Relaxed structures: P6422 TaSi2(0001) on P-3m1 PtS2(0001)

4 cells of TaSi2(0001) on 7 of PtS2(0001), with [11-20] along [5-4-10]; the film is strained by −1.3% and −1.3% in the plane and +0.7% along its normal. The learned potential PET-MAD placed the film on the substrate, for up to three pairs of terminations. DFT then relaxed up to 6 Å on each side of the interface, with the rest of the substrate held and the rest of the film rigid, and the same atoms of each slab alone.

The interface (35 Pt, 70 S, 48 Si and 24 Ta atoms), relaxed in r2SCAN+rVV10:
177
Lattice="-1.7781 9.2391 0 -7.1123 -6.1594 0 0 0 50.4" pbc="T T F"
S -7.116 -2.06 7.16
S -3.56 -2.06 7.16
S -5.338 1.02 7.16
S -1.782 1.02 7.16
S -7.116 4.1 7.16
S -3.56 4.1 7.16
S -1.782 7.179 7.16
Pt -5.338 -3.087 8.397
Pt -7.116 -0.008 8.397
Pt -3.56 -0.008 8.397
Pt -5.338 3.072 8.397
Pt -1.782 3.072 8.397
Pt -3.56 6.152 8.397
Pt -1.782 9.232 8.397
S -7.116 -4.111 9.61
S -5.338 -1.031 9.61
S -1.782 -1.031 9.61
S -7.116 2.048 9.61
S -3.56 2.048 9.61
S -5.338 5.128 9.61
S -1.782 5.128 9.61
S -7.112 -2.053 12.243
S -3.556 -2.053 12.243
S -5.334 1.027 12.243
S -1.778 1.027 12.243
S -7.112 4.106 12.243
S -3.556 4.106 12.243
S -1.778 7.186 12.243
Pt -5.334 -3.08 13.468
Pt -7.112 0 13.468
Pt -3.556 0 13.468
Pt 0 0 13.468
Pt -5.334 3.08 13.468
Pt -1.778 3.08 13.468
Pt -3.556 6.159 13.468
S -7.112 -4.106 14.693
S -5.334 -1.027 14.693
S -1.778 -1.027 14.693
S -7.112 2.053 14.693
S -3.556 2.053 14.693
S -5.334 5.133 14.693
S -1.778 5.133 14.693
S -7.112 -2.053 17.336
S -3.556 -2.053 17.336
S -5.334 1.027 17.336
S -1.778 1.027 17.336
S -7.112 4.106 17.336
S -3.556 4.106 17.336
S -1.778 7.186 17.336
Pt -5.334 -3.08 18.562
Pt -7.112 0 18.562
Pt -3.556 0 18.562
Pt 0 0 18.562
Pt -5.334 3.08 18.562
Pt -1.778 3.08 18.562
Pt -3.556 6.159 18.562
S -7.112 -4.106 19.787
S -5.334 -1.027 19.787
S -1.778 -1.027 19.787
S -7.112 2.053 19.787
S -3.556 2.053 19.787
S -5.334 5.133 19.787
S -1.778 5.133 19.787
S -7.112 -2.053 22.43
S -3.556 -2.053 22.43
S -5.334 1.027 22.43
S -1.778 1.027 22.43
S -7.112 4.106 22.43
S -3.556 4.106 22.43
S -1.778 7.186 22.43
Pt -5.334 -3.08 23.655
Pt -7.112 0 23.655
Pt -3.556 0 23.655
Pt 0 0 23.655
Pt -5.334 3.08 23.655
Pt -1.778 3.08 23.655
Pt -3.556 6.159 23.655
S -7.112 -4.106 24.88
S -5.334 -1.027 24.88
S -1.778 -1.027 24.88
S -7.112 2.053 24.88
S -3.556 2.053 24.88
S -5.334 5.133 24.88
S -1.778 5.133 24.88
S -7.084 -2.118 27.278
S -3.644 4.065 27.426
S -1.621 7.305 27.432
S -3.537 -2.107 27.511
S -1.77 0.926 27.457
S -5.239 1.004 27.525
S -7.057 4.055 27.586
Pt -1.756 3.056 28.514
Pt -7.041 -0.026 28.593
Pt -3.499 6.112 28.564
Pt -5.329 -3.089 28.709
Pt -3.514 -0.073 28.772
Pt -5.303 3.05 28.814
Pt -1.779 9.223 28.78
S -1.71 5.097 29.713
S -7.14 -3.992 29.897
S -5.411 -1.034 29.913
S -1.711 -1.245 29.965
S -3.372 2.042 29.96
S -7.209 2.314 30.239
S -5.561 4.983 30.329
Si -1.57 4.934 32.041
Si -6.798 -3.463 32.135
Si -7.713 1.133 32.203
Si -4.197 -2.789 32.31
Ta -5.931 -0.844 32.331
Ta -2.509 2.232 32.311
Ta -6.793 3.823 32.306
Si -4.042 4.364 32.285
Ta -3.284 7.022 32.306
Si -3.316 -0.279 32.398
Si -0.692 0.353 32.381
Si -5.146 1.691 32.38
Ta -7.744 -2.352 34.42
Si -6.024 -4.428 34.478
Si -5.008 -1.809 34.514
Si -2.468 -1.328 34.508
Si -6.911 0.182 34.504
Si -1.478 1.287 34.52
Ta -8.625 2.262 34.477
Si -5.894 2.821 34.495
Si -3.35 3.276 34.495
Ta -5.054 5.366 34.476
Si -2.345 5.883 34.466
Ta -4.203 0.742 34.595
Ta -5.512 -3.126 36.692
Si -7.332 -1.034 36.676
Si -4.582 -0.618 36.728
Ta -1.958 -0.028 36.701
Ta -6.402 1.5 36.695
Si -3.776 2.084 36.726
Si -1.023 2.508 36.688
Si -8.221 3.604 36.684
Si -5.475 4.037 36.695
Ta -2.843 4.589 36.695
Si -4.655 6.677 36.701
Si -1.914 7.099 36.685
Si -6.861 -3.424 38.894
Si -4.167 -2.802 38.893
Ta -5.958 -0.803 38.895
Si -3.304 -0.344 38.894
Si -0.611 0.278 38.893
Si -7.75 1.196 38.894
Si -5.056 1.818 38.893
Ta -2.401 2.276 38.895
Ta -6.847 3.816 38.895
Si -4.194 4.276 38.894
Si -1.5 4.897 38.893
Ta -3.291 6.896 38.895
Si -6.019 -4.412 41.07
Ta -7.736 -2.344 41.073
Si -5.006 -1.819 41.067
Si -2.463 -1.332 41.07
Si -6.908 0.208 41.07
Ta -4.18 0.736 41.073
Si -1.45 1.261 41.067
Ta -8.625 2.276 41.073
Si -5.895 2.801 41.067
Si -3.352 3.288 41.07
Ta -5.069 5.355 41.073
Si -2.339 5.881 41.067
Ta -5.514 -3.115 43.183
Ta -1.958 -0.035 43.183
Ta -6.403 1.505 43.183
Ta -2.847 4.584 43.183
Si -7.271 -1.022 43.29
Si -4.651 -0.583 43.286
Si -3.715 2.058 43.29
Si -1.095 2.497 43.286
Si -8.16 3.597 43.29
Si -5.54 4.037 43.286
Si -4.604 6.677 43.29
Si -1.984 7.117 43.286

The strained slab of P6422 TaSi2(0001) alone (48 Si and 24 Ta atoms), relaxed in r2SCAN+rVV10:
72
Lattice="-1.7781 9.2391 0 -7.1123 -6.1594 0 0 0 24" pbc="T T F"
Si -6.988 -3.44 6.369
Si -4.002 -2.809 6.371
Si -3.417 -0.359 6.373
Si -0.46 0.269 6.375
Si -7.633 1.392 6.392
Si -5.133 1.598 6.392
Si -4.081 4.472 6.391
Si -1.575 4.676 6.39
Ta -6.035 -0.914 6.594
Ta -2.486 2.169 6.595
Ta -6.732 3.904 6.593
Ta -3.169 6.98 6.594
Si -6.008 -4.413 8.693
Ta -7.732 -2.369 8.712
Si -4.981 -1.836 8.694
Si -2.451 -1.334 8.693
Si -6.901 0.186 8.692
Ta -4.175 0.711 8.712
Si -1.427 1.244 8.693
Ta -8.593 2.278 8.713
Si -5.868 2.803 8.691
Si -3.346 3.267 8.694
Ta -5.036 5.358 8.713
Si -2.31 5.882 8.694
Ta -5.495 -3.125 10.902
Si -7.304 -1.028 10.893
Si -4.574 -0.61 10.898
Ta -1.939 -0.045 10.902
Ta -6.384 1.494 10.894
Si -3.749 2.051 10.893
Si -1.018 2.47 10.898
Si -8.193 3.599 10.897
Si -5.463 4.017 10.893
Ta -2.828 4.574 10.894
Si -4.636 6.678 10.898
Si -1.906 7.097 10.894
Si -6.842 -3.436 13.096
Si -4.148 -2.814 13.095
Ta -5.939 -0.815 13.097
Si -3.286 -0.356 13.096
Si -0.592 0.266 13.095
Si -7.731 1.184 13.096
Si -5.037 1.806 13.095
Ta -2.383 2.264 13.097
Ta -6.828 3.804 13.097
Si -4.175 4.263 13.096
Si -1.481 4.885 13.095
Ta -3.272 6.884 13.097
Si -6 -4.424 15.272
Ta -7.717 -2.356 15.275
Si -4.987 -1.831 15.269
Si -2.444 -1.344 15.272
Si -6.889 0.196 15.272
Ta -4.161 0.724 15.275
Si -1.431 1.249 15.269
Ta -8.606 2.264 15.275
Si -5.876 2.789 15.269
Si -3.333 3.275 15.272
Ta -5.05 5.343 15.275
Si -2.32 5.868 15.269
Ta -5.496 -3.127 17.386
Ta -1.939 -0.047 17.386
Ta -6.385 1.493 17.386
Ta -2.828 4.572 17.386
Si -7.252 -1.034 17.492
Si -4.632 -0.595 17.488
Si -3.696 2.045 17.492
Si -1.076 2.485 17.488
Si -8.141 3.585 17.492
Si -5.521 4.025 17.488
Si -4.585 6.665 17.492
Si -1.965 7.104 17.488
